Relaxed surfaces of SbSc2I2 (P-3m1)

Miller indices refer to the conventional cell with roughly a = 4.0 Å, c = 10.4 Å. A slab's termination, or an adsorbate's site, needn't be the most stable one. Unless it was free, the lattice is the bulk crystal's, which may come from another functional.

A (0001) slab (2 I, 1 Sb and 2 Sc atoms), relaxed in r2SCAN:
5
Lattice="4.1414 0 0 -2.0707 3.5865 0 0 0 21.7709" pbc="T T F"
I 0 2.391 7.45
Sc 2.071 1.196 9.287
Sb 0 0 10.885
Sc 0 2.391 12.484
I 2.071 1.196 14.321
